Relaxed structures: InAs/InAs0.375P0.625 on AlSb(001)

Each layer is strained to the substrate's lattice, and an alloy is one quasirandom cell.

Bulk InAs0.375P0.625, strained in its (001) plane (InAs0.375P0.625), relaxed in r2SCAN+rVV10:
{"group": "Pm", "cell": {"a": 8.719, "b": 8.719, "c": 11.437, "beta": 90.0}, "sites": [["As", "1a", 0.5013, 0, 0.9354], ["As", "1a", 0.502, 0, 0.4397], ["As", "1a", 0.9982, 0, 0.4401], ["As", "1b", 0.5018, 0.5, 0.4393], ["As", "2c", 0.2484, 0.2518, 0.1847], ["In", "1a", 0.2443, 0, 0.8106], ["In", "1a", 0.2498, 0, 0.3125], ["In", "1a", 0.7505, 0, 0.3064], ["In", "1a", 0.7553, 0, 0.8086], ["In", "1b", 0.2444, 0.5, 0.3165], ["In", "1b", 0.2496, 0.5, 0.8143], ["In", "1b", 0.7503, 0.5, 0.8124], ["In", "1b", 0.7557, 0.5, 0.3104], ["In", "2c", 0.5005, 0.2504, 0.5699], ["In", "2c", 0.5054, 0.2556, 0.0611], ["In", "2c", 0.9948, 0.2504, 0.0571], ["In", "2c", 0.9994, 0.2555, 0.5661], ["P", "1a", 0.9983, 0, 0.9356], ["P", "1b", 0.5016, 0.5, 0.9348], ["P", "1b", 0.9981, 0.5, 0.4398], ["P", "1b", 0.9984, 0.5, 0.9352], ["P", "2c", 0.2483, 0.2516, 0.6899], ["P", "2c", 0.7516, 0.2516, 0.6897], ["P", "2c", 0.7518, 0.2517, 0.1856]]}

A superlattice of the two layers (35 As, 48 In and 13 P atoms), relaxed in r2SCAN:
96
Lattice="8.7186 0 0 0 8.7186 0 0 0 35.1441" pbc="T T T"
In 4.37 4.364 0.78
In 8.707 4.395 0.755
In 4.37 8.714 0.78
In 8.707 8.683 0.755
As 2.173 4.366 2.25
As 2.173 8.712 2.25
As 6.546 4.366 2.274
As 6.546 8.712 2.274
In 2.171 2.18 3.742
In 6.546 2.18 3.756
In 2.179 6.539 3.755
In 6.539 6.539 3.77
As 4.355 2.18 5.238
As 0.003 2.18 5.253
As 0.003 6.539 5.257
As 4.355 6.539 5.254
In 0.001 0.001 6.747
In 4.357 0.003 6.742
In 0.001 4.359 6.747
In 4.357 4.356 6.742
As 2.18 0.001 8.239
As 6.537 0.001 8.239
As 2.18 4.358 8.239
As 6.537 4.358 8.239
In 2.179 2.18 9.732
In 6.538 2.18 9.735
In 2.18 6.539 9.731
In 6.538 6.539 9.734
As 0.003 2.18 11.227
As 4.356 2.18 11.227
As 0.003 6.539 11.229
As 4.356 6.539 11.227
In 0.005 0.002 12.722
In 4.354 0 12.72
In 0.005 4.357 12.722
In 4.354 4.359 12.72
As 2.181 0.003 14.228
As 6.537 0.003 14.202
As 2.181 4.356 14.228
As 6.537 4.356 14.202
In 2.189 2.18 15.733
In 6.528 2.18 15.697
In 2.179 6.539 15.719
In 6.54 6.539 15.684
As 4.376 2.18 17.224
As 8.701 2.18 17.193
As 4.377 6.539 17.193
As 8.701 6.539 17.193
In 8.668 0.001 18.683
In 4.411 4.375 18.703
In 8.668 4.358 18.683
In 4.411 8.703 18.703
As 2.172 4.368 20.124
P 6.548 4.367 20.143
As 2.172 8.71 20.124
P 6.548 8.71 20.143
In 6.544 2.18 21.529
In 2.178 2.18 21.591
In 2.136 6.539 21.622
In 6.58 6.539 21.561
As 4.375 2.18 23.044
As 8.705 2.18 23.048
As 4.372 6.539 23.035
P 8.704 6.539 23.028
In 4.364 4.364 24.525
In 8.714 4.411 24.477
In 4.364 8.714 24.525
In 8.714 8.667 24.477
P 2.165 4.374 25.892
P 6.554 4.374 25.888
P 2.165 8.704 25.892
P 6.554 8.704 25.888
In 6.587 2.18 27.244
In 2.13 2.18 27.266
In 2.177 6.539 27.309
In 6.544 6.539 27.287
As 4.371 2.18 28.691
P 8.705 2.18 28.692
P 4.374 6.539 28.682
P 8.706 6.539 28.687
In 4.407 4.411 30.123
In 8.675 4.363 30.077
In 4.407 8.667 30.123
In 8.675 8.715 30.077
As 2.166 4.377 31.535
P 6.557 4.376 31.542
As 2.166 8.7 31.535
P 6.557 8.702 31.542
In 6.543 2.18 32.913
In 2.179 2.18 32.987
In 2.12 6.539 33.044
In 6.597 6.539 32.969
As 4.381 2.18 34.438
As 8.7 2.18 34.443
As 4.378 6.539 34.432
P 8.698 6.539 34.465
